Relaxed structures from a DFT study of an adlayer of CH3O on Ni/Si-terminated NiSi(111)

They can include metastable forms and reference structures, such as a clean host or a free molecule. Learned potentials proposed many of the starting structures, and made any amorphous part.

A slab (CH3Ni42OSi48), relaxed in rev-vdW-DF2 with the first 51 atoms held:
95
Lattice="12.2077 0 0 -3.6401 9.4845 0 0 0 25" pbc="T T F"
Si 10.925 0.632 6
Si 5.643 3.794 6
Si 0.36 6.955 6
Ni 10.224 2.833 6.214
Ni 4.942 5.995 6.214
Ni -0.341 9.156 6.214
Si 5.426 0.475 6.349
Si 0.144 3.637 6.349
Si 7.069 6.798 6.349
Si 1.746 1.488 6.425
Si 8.671 4.65 6.425
Si 3.389 7.811 6.425
Ni 3.874 2.291 6.56
Ni -1.409 5.453 6.56
Ni 5.516 8.614 6.56
Si 8.455 1.331 6.774
Si 3.172 4.492 6.774
Si -2.11 7.654 6.774
Ni 6.365 2.25 7.511
Ni 1.083 5.412 7.511
Ni 8.008 8.573 7.511
Ni -0.119 1.743 7.78
Ni 6.806 4.905 7.78
Ni 1.523 8.066 7.78
Si 9.998 2.662 8.517
Si 4.716 5.824 8.517
Si -0.567 8.985 8.517
Ni 2.372 1.702 8.731
Ni 9.297 4.863 8.731
Ni 4.015 8.025 8.731
Si 6.102 0.357 8.942
Si 4.499 2.505 8.866
Si 0.82 3.518 8.942
Si -0.783 5.667 8.866
Si 7.745 6.68 8.942
Si 6.142 8.828 8.866
Ni 8.229 1.16 9.077
Ni 2.947 4.321 9.077
Ni -2.336 7.483 9.077
Si 0.603 0.2 9.291
Si 7.528 3.361 9.291
Si 2.246 6.522 9.291
Ni 10.721 1.119 10.028
Ni 5.438 4.28 10.028
Ni 0.156 7.441 10.028
Ni 4.236 0.612 10.296
Ni -1.046 3.773 10.296
Ni 5.879 6.934 10.296
Si 2.147 1.531 11.033
Si 9.072 4.692 11.033
Si 3.789 7.854 11.033
Ni 1.441 3.715 11.225
Ni 8.367 6.881 11.227
Ni 6.704 0.566 11.267
Si 8.856 1.337 11.418
Si 3.575 4.515 11.405
Si -1.701 7.67 11.424
Si 5.167 2.382 11.458
Si -0.113 5.527 11.488
Si 6.812 8.69 11.499
Ni 0.386 0.004 11.576
Ni 7.306 3.168 11.576
Ni 2.022 6.326 11.569
Si -0.32 2.222 11.797
Si 6.609 5.389 11.793
Si 1.326 8.538 11.767
Ni 9.764 3.134 12.542
Ni 4.486 6.303 12.543
Ni -0.802 9.462 12.599
Ni 3.285 2.626 12.825
Ni -1.999 5.768 12.855
Ni 4.916 8.938 12.866
Si 1.274 3.432 13.629
Si 8.199 6.62 13.632
Si 6.515 0.275 13.668
Ni 5.72 2.514 13.678
Ni 0.446 5.672 13.714
Ni 7.359 8.851 13.725
Si 0.921 0.059 13.945
Si 7.852 3.193 13.934
Si 2.579 6.359 13.928
Ni 1.137 8.173 13.936
Si 9.491 1.239 14.032
Ni -0.513 1.866 13.991
Si 4.23 4.392 14.001
Ni 6.434 5.024 13.984
Si -1.071 7.545 14.013
Si -1.083 4.068 14.234
Si 5.839 7.23 14.242
Si 4.131 0.965 14.271
O 3.634 0.93 15.847
H 2.78 2.751 16.411
C 3.541 2.028 16.755
H 4.509 2.544 16.856
H 3.237 1.626 17.73

A slab (CH3Ni42OSi48), relaxed in rev-vdW-DF2 with the first 51 atoms held:
95
Lattice="12.2077 0 0 -3.6401 9.4845 0 0 0 25" pbc="T T F"
Si 10.925 0.632 6
Si 5.643 3.794 6
Si 0.36 6.955 6
Ni 10.224 2.833 6.214
Ni 4.942 5.995 6.214
Ni -0.341 9.156 6.214
Si 5.426 0.475 6.349
Si 0.144 3.637 6.349
Si 7.069 6.798 6.349
Si 1.746 1.488 6.425
Si 8.671 4.65 6.425
Si 3.389 7.811 6.425
Ni 3.874 2.291 6.56
Ni -1.409 5.453 6.56
Ni 5.516 8.614 6.56
Si 8.455 1.331 6.774
Si 3.172 4.492 6.774
Si -2.11 7.654 6.774
Ni 6.365 2.25 7.511
Ni 1.083 5.412 7.511
Ni 8.008 8.573 7.511
Ni -0.119 1.743 7.78
Ni 6.806 4.905 7.78
Ni 1.523 8.066 7.78
Si 9.998 2.662 8.517
Si 4.716 5.824 8.517
Si -0.567 8.985 8.517
Ni 2.372 1.702 8.731
Ni 9.297 4.863 8.731
Ni 4.015 8.025 8.731
Si 6.102 0.357 8.942
Si 4.499 2.505 8.866
Si 0.82 3.518 8.942
Si -0.783 5.667 8.866
Si 7.745 6.68 8.942
Si 6.142 8.828 8.866
Ni 8.229 1.16 9.077
Ni 2.947 4.321 9.077
Ni -2.336 7.483 9.077
Si 0.603 0.2 9.291
Si 7.528 3.361 9.291
Si 2.246 6.522 9.291
Ni 10.721 1.119 10.028
Ni 5.438 4.28 10.028
Ni 0.156 7.441 10.028
Ni 4.236 0.612 10.296
Ni -1.046 3.773 10.296
Ni 5.879 6.934 10.296
Si 2.147 1.531 11.033
Si 9.072 4.692 11.033
Si 3.789 7.854 11.033
Ni 1.441 3.715 11.226
Ni 8.367 6.881 11.227
Ni 6.704 0.566 11.267
Si 8.856 1.337 11.418
Si 3.575 4.515 11.405
Si -1.7 7.671 11.424
Si 5.167 2.382 11.458
Si -0.112 5.527 11.488
Si 6.812 8.69 11.499
Ni 0.386 0.004 11.576
Ni 7.306 3.168 11.576
Ni 2.022 6.326 11.569
Si -0.32 2.222 11.797
Si 6.61 5.389 11.793
Si 1.326 8.538 11.767
Ni 9.764 3.134 12.542
Ni 4.486 6.303 12.542
Ni -0.802 9.462 12.601
Ni 3.285 2.626 12.825
Ni -1.999 5.768 12.855
Ni 4.916 8.938 12.866
Si 1.274 3.431 13.63
Si 8.199 6.62 13.632
Si 6.516 0.275 13.667
Ni 5.721 2.514 13.678
Ni 0.447 5.672 13.714
Ni 7.359 8.851 13.725
Si 0.921 0.06 13.945
Si 7.852 3.193 13.934
Si 2.579 6.358 13.928
Ni 1.138 8.172 13.936
Si 9.49 1.238 14.032
Ni -0.513 1.867 13.991
Si 4.23 4.392 14.001
Ni 6.434 5.024 13.984
Si -1.07 7.544 14.012
Si -1.083 4.068 14.234
Si 5.84 7.23 14.242
Si 4.133 0.965 14.269
O 3.636 0.928 15.847
H 2.884 2.781 16.448
C 3.609 2.013 16.773
H 4.604 2.478 16.871
H 3.294 1.612 17.745

A slab (CH3Ni42OSi48), relaxed in rev-vdW-DF2 with the first 51 atoms held:
95
Lattice="12.2077 0 0 -3.6401 9.4845 0 0 0 25" pbc="T T F"
Si 10.925 0.632 6
Si 5.643 3.794 6
Si 0.36 6.955 6
Ni 10.224 2.833 6.214
Ni 4.942 5.995 6.214
Ni -0.341 9.156 6.214
Si 5.426 0.475 6.349
Si 0.144 3.637 6.349
Si 7.069 6.798 6.349
Si 1.746 1.488 6.425
Si 8.671 4.65 6.425
Si 3.389 7.811 6.425
Ni 3.874 2.291 6.56
Ni -1.409 5.453 6.56
Ni 5.516 8.614 6.56
Si 8.455 1.331 6.774
Si 3.172 4.492 6.774
Si -2.11 7.654 6.774
Ni 6.365 2.25 7.511
Ni 1.083 5.412 7.511
Ni 8.008 8.573 7.511
Ni -0.119 1.743 7.78
Ni 6.806 4.905 7.78
Ni 1.523 8.066 7.78
Si 9.998 2.662 8.517
Si 4.716 5.824 8.517
Si -0.567 8.985 8.517
Ni 2.372 1.702 8.731
Ni 9.297 4.863 8.731
Ni 4.015 8.025 8.731
Si 6.102 0.357 8.942
Si 4.499 2.505 8.866
Si 0.82 3.518 8.942
Si -0.783 5.667 8.866
Si 7.745 6.68 8.942
Si 6.142 8.828 8.866
Ni 8.229 1.16 9.077
Ni 2.947 4.321 9.077
Ni -2.336 7.483 9.077
Si 0.603 0.2 9.291
Si 7.528 3.361 9.291
Si 2.246 6.522 9.291
Ni 10.721 1.119 10.028
Ni 5.438 4.28 10.028
Ni 0.156 7.441 10.028
Ni 4.236 0.612 10.296
Ni -1.046 3.773 10.296
Ni 5.879 6.934 10.296
Si 2.147 1.531 11.033
Si 9.072 4.692 11.033
Si 3.789 7.854 11.033
Ni 6.723 0.554 11.226
Ni 1.442 3.719 11.227
Ni 8.347 6.889 11.267
Si 8.858 1.354 11.405
Si 3.582 4.509 11.424
Si -1.709 7.66 11.418
Si 5.17 2.365 11.488
Si -0.113 5.528 11.499
Si 6.809 8.706 11.458
Ni 0.381 0.007 11.576
Ni 7.305 3.164 11.569
Ni 2.029 6.327 11.576
Si -0.315 2.228 11.793
Si 6.609 5.377 11.766
Si 1.323 8.545 11.797
Ni 9.769 3.141 12.542
Ni -0.801 9.457 12.541
Ni 4.481 6.3 12.6
Ni 4.928 8.949 12.825
Ni 3.283 2.606 12.855
Ni -2.009 5.777 12.866
Si 6.556 0.27 13.629
Si 1.274 3.458 13.633
Ni 5.729 2.51 13.714
Ni 0.435 5.689 13.725
Si 8.159 6.598 13.667
Ni 7.363 8.837 13.678
Si 0.927 0.031 13.934
Si 7.861 3.197 13.928
Ni 6.42 5.011 13.936
Si 2.564 6.382 13.945
Si 9.512 1.23 14.001
Ni -0.491 1.863 13.984
Si 4.212 4.383 14.013
Si -1.074 7.561 14.032
Ni 1.13 8.189 13.991
Si 4.2 0.906 14.234
Si -1.085 4.068 14.242
Si 5.775 7.288 14.27
O 5.279 7.249 15.847
H 4.463 9.079 16.434
C 5.215 8.341 16.764
H 6.192 8.841 16.858
H 4.915 7.936 17.74

A slab (CH3Ni42OSi48), relaxed in rev-vdW-DF2 with the first 51 atoms held:
95
Lattice="12.2077 0 0 -3.6401 9.4845 0 0 0 25" pbc="T T F"
Si 10.925 0.632 6
Si 5.643 3.794 6
Si 0.36 6.955 6
Ni 10.224 2.833 6.214
Ni 4.942 5.995 6.214
Ni -0.341 9.156 6.214
Si 5.426 0.475 6.349
Si 0.144 3.637 6.349
Si 7.069 6.798 6.349
Si 1.746 1.488 6.425
Si 8.671 4.65 6.425
Si 3.389 7.811 6.425
Ni 3.874 2.291 6.56
Ni -1.409 5.453 6.56
Ni 5.516 8.614 6.56
Si 8.455 1.331 6.774
Si 3.172 4.492 6.774
Si -2.11 7.654 6.774
Ni 6.365 2.25 7.511
Ni 1.083 5.412 7.511
Ni 8.008 8.573 7.511
Ni -0.119 1.743 7.78
Ni 6.806 4.905 7.78
Ni 1.523 8.066 7.78
Si 9.998 2.662 8.517
Si 4.716 5.824 8.517
Si -0.567 8.985 8.517
Ni 2.372 1.702 8.731
Ni 9.297 4.863 8.731
Ni 4.015 8.025 8.731
Si 6.102 0.357 8.942
Si 4.499 2.505 8.866
Si 0.82 3.518 8.942
Si -0.783 5.667 8.866
Si 7.745 6.68 8.942
Si 6.142 8.828 8.866
Ni 8.229 1.16 9.077
Ni 2.947 4.321 9.077
Ni -2.336 7.483 9.077
Si 0.603 0.2 9.291
Si 7.528 3.361 9.291
Si 2.246 6.522 9.291
Ni 10.721 1.119 10.028
Ni 5.438 4.28 10.028
Ni 0.156 7.441 10.028
Ni 4.236 0.612 10.296
Ni -1.046 3.773 10.296
Ni 5.879 6.934 10.296
Si 2.147 1.531 11.033
Si 9.072 4.692 11.033
Si 3.789 7.854 11.033
Ni 1.441 3.715 11.225
Ni 8.367 6.881 11.227
Ni 6.704 0.566 11.267
Si 8.856 1.337 11.418
Si 3.575 4.515 11.405
Si -1.701 7.67 11.424
Si 5.167 2.382 11.459
Si -0.113 5.527 11.488
Si 6.812 8.69 11.499
Ni 0.386 0.004 11.576
Ni 7.306 3.168 11.576
Ni 2.022 6.326 11.569
Si -0.32 2.222 11.797
Si 6.609 5.389 11.793
Si 1.326 8.538 11.767
Ni 9.764 3.134 12.542
Ni 4.486 6.303 12.542
Ni -0.801 9.461 12.599
Ni 3.285 2.626 12.825
Ni -1.999 5.768 12.855
Ni 4.915 8.938 12.866
Si 1.274 3.432 13.629
Si 8.199 6.62 13.632
Si 6.515 0.275 13.668
Ni 5.72 2.514 13.678
Ni 0.447 5.672 13.714
Ni 7.359 8.851 13.725
Si 0.921 0.059 13.945
Si 7.852 3.192 13.934
Si 2.579 6.359 13.928
Ni 1.137 8.173 13.936
Si 9.491 1.238 14.032
Ni -0.513 1.866 13.991
Si 4.23 4.392 14.001
Ni 6.433 5.024 13.984
Si -1.071 7.545 14.013
Si -1.083 4.068 14.234
Si 5.839 7.229 14.242
Si 4.131 0.965 14.27
O 3.632 0.928 15.847
H 2.781 2.749 16.412
C 3.541 2.025 16.755
H 4.509 2.541 16.856
H 3.237 1.623 17.73

A slab (CH3Ni42OSi48), relaxed in rev-vdW-DF2 with the first 51 atoms held:
95
Lattice="12.2077 0 0 -3.6401 9.4845 0 0 0 25" pbc="T T F"
Si 10.925 0.632 6
Si 5.643 3.794 6
Si 0.36 6.955 6
Ni 10.224 2.833 6.214
Ni 4.942 5.995 6.214
Ni -0.341 9.156 6.214
Si 5.426 0.475 6.349
Si 0.144 3.637 6.349
Si 7.069 6.798 6.349
Si 1.746 1.488 6.425
Si 8.671 4.65 6.425
Si 3.389 7.811 6.425
Ni 3.874 2.291 6.56
Ni -1.409 5.453 6.56
Ni 5.516 8.614 6.56
Si 8.455 1.331 6.774
Si 3.172 4.492 6.774
Si -2.11 7.654 6.774
Ni 6.365 2.25 7.511
Ni 1.083 5.412 7.511
Ni 8.008 8.573 7.511
Ni -0.119 1.743 7.78
Ni 6.806 4.905 7.78
Ni 1.523 8.066 7.78
Si 9.998 2.662 8.517
Si 4.716 5.824 8.517
Si -0.567 8.985 8.517
Ni 2.372 1.702 8.731
Ni 9.297 4.863 8.731
Ni 4.015 8.025 8.731
Si 6.102 0.357 8.942
Si 4.499 2.505 8.866
Si 0.82 3.518 8.942
Si -0.783 5.667 8.866
Si 7.745 6.68 8.942
Si 6.142 8.828 8.866
Ni 8.229 1.16 9.077
Ni 2.947 4.321 9.077
Ni -2.336 7.483 9.077
Si 0.603 0.2 9.291
Si 7.528 3.361 9.291
Si 2.246 6.522 9.291
Ni 10.721 1.119 10.028
Ni 5.438 4.28 10.028
Ni 0.156 7.441 10.028
Ni 4.236 0.612 10.296
Ni -1.046 3.773 10.296
Ni 5.879 6.934 10.296
Si 2.147 1.531 11.033
Si 9.072 4.692 11.033
Si 3.789 7.854 11.033
Ni 6.724 0.558 11.227
Ni 8.366 6.877 11.225
Ni 1.421 3.728 11.267
Si 8.865 1.347 11.424
Si 3.573 4.499 11.418
Si -1.708 7.677 11.405
Si 5.17 2.367 11.499
Si -0.116 5.544 11.459
Si 6.813 8.688 11.488
Ni 0.38 0.003 11.569
Ni 7.311 3.165 11.576
Ni 2.024 6.33 11.576
Si -0.317 2.215 11.767
Si 6.605 5.383 11.797
Si 1.327 8.551 11.793
Ni 4.482 6.296 12.542
Ni -0.797 9.464 12.542
Ni 9.764 3.139 12.599
Ni -1.998 5.788 12.825
Ni 3.273 2.615 12.866
Ni 4.926 8.929 12.855
Si 6.556 0.297 13.632
Si 8.198 6.594 13.629
Ni 5.716 2.528 13.725
Si 1.233 3.437 13.668
Ni 0.438 5.676 13.678
Ni 7.372 8.834 13.714
Si 0.936 0.036 13.928
Ni -0.505 1.85 13.936
Si 7.845 3.22 13.945
Si 2.569 6.354 13.934
Si 9.495 1.222 14.013
Si 4.208 4.4 14.032
Ni 6.412 5.028 13.991
Si -1.053 7.554 14
Ni 1.151 8.186 13.984
Si 4.197 0.907 14.242
Si 5.843 7.23 14.234
Si -1.151 4.127 14.27
O 10.557 4.092 15.847
H 9.746 5.935 16.405
C -1.728 5.188 16.758
H -0.748 5.675 16.878
H 10.146 4.791 17.726

A slab (C3H9Ni42O3Si48), relaxed in rev-vdW-DF2 with the first 51 atoms held:
105
Lattice="12.2077 0 0 -3.6401 9.4845 0 0 0 25" pbc="T T F"
Si 10.925 0.632 6
Si 5.643 3.794 6
Si 0.36 6.955 6
Ni 10.224 2.833 6.214
Ni 4.942 5.995 6.214
Ni -0.341 9.156 6.214
Si 5.426 0.475 6.349
Si 0.144 3.637 6.349
Si 7.069 6.798 6.349
Si 1.746 1.488 6.425
Si 8.671 4.65 6.425
Si 3.389 7.811 6.425
Ni 3.874 2.291 6.56
Ni -1.409 5.453 6.56
Ni 5.516 8.614 6.56
Si 8.455 1.331 6.774
Si 3.172 4.492 6.774
Si -2.11 7.654 6.774
Ni 6.365 2.25 7.511
Ni 1.083 5.412 7.511
Ni 8.008 8.573 7.511
Ni -0.119 1.743 7.78
Ni 6.806 4.905 7.78
Ni 1.523 8.066 7.78
Si 9.998 2.662 8.517
Si 4.716 5.824 8.517
Si -0.567 8.985 8.517
Ni 2.372 1.702 8.731
Ni 9.297 4.863 8.731
Ni 4.015 8.025 8.731
Si 6.102 0.357 8.942
Si 4.499 2.505 8.866
Si 0.82 3.518 8.942
Si -0.783 5.667 8.866
Si 7.745 6.68 8.942
Si 6.142 8.828 8.866
Ni 8.229 1.16 9.077
Ni 2.947 4.321 9.077
Ni -2.336 7.483 9.077
Si 0.603 0.2 9.291
Si 7.528 3.361 9.291
Si 2.246 6.522 9.291
Ni 10.721 1.119 10.028
Ni 5.438 4.28 10.028
Ni 0.156 7.441 10.028
Ni 4.236 0.612 10.296
Ni -1.046 3.773 10.296
Ni 5.879 6.934 10.296
Si 2.147 1.531 11.033
Si 9.072 4.692 11.033
Si 3.789 7.854 11.033
Ni 6.704 0.568 11.268
Ni 1.421 3.73 11.268
Ni 8.346 6.891 11.268
Si 8.858 1.352 11.421
Si 3.575 4.513 11.421
Si -1.707 7.675 11.421
Si 5.165 2.385 11.464
Si -0.118 5.547 11.464
Si 6.807 8.708 11.464
Ni 0.386 0.005 11.577
Ni 7.311 3.166 11.577
Ni 2.029 6.328 11.577
Si -0.316 2.215 11.765
Si 6.609 5.376 11.765
Si 1.326 8.538 11.765
Ni 9.771 3.135 12.597
Ni 4.489 6.296 12.595
Ni -0.794 9.458 12.595
Ni 3.276 2.612 12.832
Ni -2.007 5.774 12.832
Ni 4.918 8.935 12.832
Si 6.527 0.25 13.665
Ni 5.734 2.49 13.68
Si 1.244 3.411 13.665
Ni 0.451 5.651 13.679
Si 8.169 6.573 13.665
Ni 7.376 8.812 13.68
Si 0.929 0.033 13.939
Ni -0.502 1.839 13.934
Si 7.854 3.195 13.939
Ni 6.423 5.002 13.934
Si 2.572 6.356 13.939
Ni 1.14 8.163 13.934
Si 9.512 1.197 13.988
Si 4.23 4.359 13.988
Si -1.053 7.521 13.988
Si 4.138 0.954 14.274
Si -1.144 4.116 14.273
Si 5.78 7.277 14.275
O 3.647 0.914 15.857
O 10.573 4.075 15.856
O 5.288 7.237 15.857
H 2.746 2.714 16.413
H 9.747 5.906 16.428
H 4.393 9.041 16.409
C 3.538 2.021 16.75
H 4.49 2.573 16.821
C -1.701 5.177 16.76
H -0.727 5.687 16.84
C 5.179 8.344 16.75
H 6.133 8.89 16.828
H 3.271 1.625 17.739
H 10.218 4.782 17.744
H 4.902 7.948 17.737

A slab (C3H9Ni42O3Si48), relaxed in rev-vdW-DF2 with the first 51 atoms held:
105
Lattice="12.2077 0 0 -3.6401 9.4845 0 0 0 25" pbc="T T F"
Si 10.925 0.632 6
Si 5.643 3.794 6
Si 0.36 6.955 6
Ni 10.224 2.833 6.214
Ni 4.942 5.995 6.214
Ni -0.341 9.156 6.214
Si 5.426 0.475 6.349
Si 0.144 3.637 6.349
Si 7.069 6.798 6.349
Si 1.746 1.488 6.425
Si 8.671 4.65 6.425
Si 3.389 7.811 6.425
Ni 3.874 2.291 6.56
Ni -1.409 5.453 6.56
Ni 5.516 8.614 6.56
Si 8.455 1.331 6.774
Si 3.172 4.492 6.774
Si -2.11 7.654 6.774
Ni 6.365 2.25 7.511
Ni 1.083 5.412 7.511
Ni 8.008 8.573 7.511
Ni -0.119 1.743 7.78
Ni 6.806 4.905 7.78
Ni 1.523 8.066 7.78
Si 9.998 2.662 8.517
Si 4.716 5.824 8.517
Si -0.567 8.985 8.517
Ni 2.372 1.702 8.731
Ni 9.297 4.863 8.731
Ni 4.015 8.025 8.731
Si 6.102 0.357 8.942
Si 4.499 2.505 8.866
Si 0.82 3.518 8.942
Si -0.783 5.667 8.866
Si 7.745 6.68 8.942
Si 6.142 8.828 8.866
Ni 8.229 1.16 9.077
Ni 2.947 4.321 9.077
Ni -2.336 7.483 9.077
Si 0.603 0.2 9.291
Si 7.528 3.361 9.291
Si 2.246 6.522 9.291
Ni 10.721 1.119 10.028
Ni 5.438 4.28 10.028
Ni 0.156 7.441 10.028
Ni 4.236 0.612 10.296
Ni -1.046 3.773 10.296
Ni 5.879 6.934 10.296
Si 2.147 1.531 11.033
Si 9.072 4.692 11.033
Si 3.789 7.854 11.033
Ni 6.703 0.568 11.268
Ni 1.421 3.73 11.268
Ni 8.346 6.891 11.268
Si 8.858 1.352 11.421
Si 3.575 4.513 11.421
Si -1.708 7.675 11.421
Si 5.165 2.385 11.464
Si -0.118 5.547 11.464
Si 6.807 8.708 11.464
Ni 0.386 0.005 11.577
Ni 7.311 3.166 11.577
Ni 2.029 6.328 11.577
Si -0.316 2.215 11.765
Si 6.609 5.376 11.765
Si 1.326 8.538 11.765
Ni 9.771 3.135 12.595
Ni 4.489 6.296 12.595
Ni -0.794 9.458 12.596
Ni 3.276 2.612 12.832
Ni -2.007 5.774 12.832
Ni 4.918 8.935 12.832
Si 6.527 0.249 13.665
Ni 5.734 2.489 13.68
Si 1.244 3.411 13.665
Ni 0.451 5.65 13.68
Si 8.169 6.572 13.665
Ni 7.376 8.812 13.68
Si 0.929 0.033 13.939
Ni -0.502 1.839 13.934
Si 7.854 3.194 13.939
Ni 6.423 5.001 13.934
Si 2.571 6.356 13.939
Ni 1.14 8.162 13.934
Si 9.512 1.197 13.988
Si 4.23 4.359 13.988
Si -1.053 7.52 13.988
Si 4.138 0.954 14.274
Si -1.145 4.115 14.274
Si 5.78 7.277 14.274
O 3.645 0.913 15.856
O 10.57 4.075 15.856
O 5.288 7.236 15.856
H 2.797 2.736 16.421
H 9.702 5.89 16.413
H 4.422 9.051 16.418
C 3.565 2.016 16.757
H 4.532 2.538 16.838
C -1.731 5.18 16.753
H -0.769 5.711 16.834
C 5.198 8.34 16.755
H 6.16 8.872 16.833
H 3.278 1.621 17.741
H 10.192 4.785 17.738
H 4.917 7.945 17.74

A slab (C3H9Ni42O3Si48), relaxed in rev-vdW-DF2 with the first 51 atoms held:
105
Lattice="12.2077 0 0 -3.6401 9.4845 0 0 0 25" pbc="T T F"
Si 10.925 0.632 6
Si 5.643 3.794 6
Si 0.36 6.955 6
Ni 10.224 2.833 6.214
Ni 4.942 5.995 6.214
Ni -0.341 9.156 6.214
Si 5.426 0.475 6.349
Si 0.144 3.637 6.349
Si 7.069 6.798 6.349
Si 1.746 1.488 6.425
Si 8.671 4.65 6.425
Si 3.389 7.811 6.425
Ni 3.874 2.291 6.56
Ni -1.409 5.453 6.56
Ni 5.516 8.614 6.56
Si 8.455 1.331 6.774
Si 3.172 4.492 6.774
Si -2.11 7.654 6.774
Ni 6.365 2.25 7.511
Ni 1.083 5.412 7.511
Ni 8.008 8.573 7.511
Ni -0.119 1.743 7.78
Ni 6.806 4.905 7.78
Ni 1.523 8.066 7.78
Si 9.998 2.662 8.517
Si 4.716 5.824 8.517
Si -0.567 8.985 8.517
Ni 2.372 1.702 8.731
Ni 9.297 4.863 8.731
Ni 4.015 8.025 8.731
Si 6.102 0.357 8.942
Si 4.499 2.505 8.866
Si 0.82 3.518 8.942
Si -0.783 5.667 8.866
Si 7.745 6.68 8.942
Si 6.142 8.828 8.866
Ni 8.229 1.16 9.077
Ni 2.947 4.321 9.077
Ni -2.336 7.483 9.077
Si 0.603 0.2 9.291
Si 7.528 3.361 9.291
Si 2.246 6.522 9.291
Ni 10.721 1.119 10.028
Ni 5.438 4.28 10.028
Ni 0.156 7.441 10.028
Ni 4.236 0.612 10.296
Ni -1.046 3.773 10.296
Ni 5.879 6.934 10.296
Si 2.147 1.531 11.033
Si 9.072 4.692 11.033
Si 3.789 7.854 11.033
Ni 6.703 0.568 11.268
Ni 1.421 3.73 11.268
Ni 8.346 6.891 11.268
Si 8.858 1.352 11.421
Si 3.575 4.513 11.421
Si -1.707 7.675 11.421
Si 5.165 2.385 11.464
Si -0.118 5.547 11.464
Si 6.807 8.708 11.464
Ni 0.386 0.005 11.577
Ni 7.311 3.166 11.577
Ni 2.029 6.328 11.577
Si -0.316 2.215 11.765
Si 6.609 5.376 11.765
Si 1.326 8.538 11.766
Ni 9.772 3.135 12.595
Ni 4.489 6.297 12.596
Ni -0.794 9.458 12.596
Ni 3.276 2.612 12.832
Ni -2.007 5.774 12.832
Ni 4.918 8.936 12.832
Si 6.527 0.25 13.665
Ni 5.734 2.489 13.68
Si 1.244 3.412 13.665
Ni 0.451 5.651 13.68
Si 8.169 6.573 13.664
Ni 7.376 8.813 13.68
Si 0.929 0.034 13.939
Ni -0.502 1.84 13.934
Si 7.854 3.194 13.939
Ni 6.423 5.001 13.934
Si 2.571 6.357 13.939
Ni 1.14 8.163 13.934
Si 9.512 1.198 13.989
Si 4.23 4.359 13.988
Si -1.053 7.52 13.988
Si 4.138 0.954 14.274
Si -1.145 4.115 14.275
Si 5.781 7.277 14.274
O 3.646 0.914 15.857
O 10.572 4.075 15.857
O 5.29 7.237 15.857
H 2.781 2.731 16.417
H 9.645 5.864 16.407
H 4.446 9.061 16.426
C -1.761 5.183 16.747
C 3.556 2.019 16.755
H 4.519 2.55 16.834
H -0.817 5.748 16.818
C 5.215 8.341 16.758
H 6.184 8.861 16.834
H 3.274 1.624 17.74
H 10.182 4.787 17.736
H 4.933 7.946 17.743

A slab (C3H9Ni42O3Si48), relaxed in rev-vdW-DF2 with the first 51 atoms held:
105
Lattice="12.2077 0 0 -3.6401 9.4845 0 0 0 25" pbc="T T F"
Si 10.925 0.632 6
Si 5.643 3.794 6
Si 0.36 6.955 6
Ni 10.224 2.833 6.214
Ni 4.942 5.995 6.214
Ni -0.341 9.156 6.214
Si 5.426 0.475 6.349
Si 0.144 3.637 6.349
Si 7.069 6.798 6.349
Si 1.746 1.488 6.425
Si 8.671 4.65 6.425
Si 3.389 7.811 6.425
Ni 3.874 2.291 6.56
Ni -1.409 5.453 6.56
Ni 5.516 8.614 6.56
Si 8.455 1.331 6.774
Si 3.172 4.492 6.774
Si -2.11 7.654 6.774
Ni 6.365 2.25 7.511
Ni 1.083 5.412 7.511
Ni 8.008 8.573 7.511
Ni -0.119 1.743 7.78
Ni 6.806 4.905 7.78
Ni 1.523 8.066 7.78
Si 9.998 2.662 8.517
Si 4.716 5.824 8.517
Si -0.567 8.985 8.517
Ni 2.372 1.702 8.731
Ni 9.297 4.863 8.731
Ni 4.015 8.025 8.731
Si 6.102 0.357 8.942
Si 4.499 2.505 8.866
Si 0.82 3.518 8.942
Si -0.783 5.667 8.866
Si 7.745 6.68 8.942
Si 6.142 8.828 8.866
Ni 8.229 1.16 9.077
Ni 2.947 4.321 9.077
Ni -2.336 7.483 9.077
Si 0.603 0.2 9.291
Si 7.528 3.361 9.291
Si 2.246 6.522 9.291
Ni 10.721 1.119 10.028
Ni 5.438 4.28 10.028
Ni 0.156 7.441 10.028
Ni 4.236 0.612 10.296
Ni -1.046 3.773 10.296
Ni 5.879 6.934 10.296
Si 2.147 1.531 11.033
Si 9.072 4.692 11.033
Si 3.789 7.854 11.033
Ni 6.704 0.568 11.268
Ni 1.421 3.73 11.268
Ni 8.346 6.891 11.268
Si 8.858 1.352 11.421
Si 3.575 4.513 11.421
Si -1.707 7.675 11.421
Si 5.165 2.385 11.464
Si -0.118 5.547 11.464
Si 6.807 8.708 11.464
Ni 0.386 0.005 11.577
Ni 7.311 3.166 11.577
Ni 2.029 6.328 11.577
Si -0.316 2.215 11.765
Si 6.609 5.376 11.765
Si 1.327 8.538 11.765
Ni 9.771 3.135 12.596
Ni 4.489 6.296 12.596
Ni -0.793 9.458 12.595
Ni 3.276 2.612 12.832
Ni -2.007 5.774 12.832
Ni 4.918 8.935 12.832
Si 6.527 0.25 13.665
Ni 5.734 2.489 13.68
Si 1.245 3.411 13.665
Ni 0.451 5.651 13.68
Si 8.169 6.572 13.665
Ni 7.376 8.812 13.68
Si 0.929 0.033 13.939
Ni -0.502 1.839 13.934
Si 7.854 3.195 13.939
Ni 6.423 5.001 13.934
Si 2.572 6.356 13.939
Ni 1.14 8.162 13.934
Si 9.512 1.197 13.988
Si 4.229 4.359 13.988
Si -1.053 7.521 13.989
Si 4.138 0.954 14.274
Si -1.144 4.115 14.273
Si 5.78 7.277 14.274
O 3.646 0.914 15.857
O 10.573 4.074 15.857
O 5.288 7.237 15.856
H 2.776 2.727 16.418
H 9.739 5.9 16.432
H 4.445 9.061 16.423
C 3.554 2.019 16.754
H 4.516 2.554 16.83
C -1.702 5.175 16.761
H -0.731 5.691 16.836
C 5.212 8.34 16.757
H 6.181 8.859 16.837
H 3.277 1.624 17.74
H 10.223 4.779 17.746
H 4.926 7.945 17.742
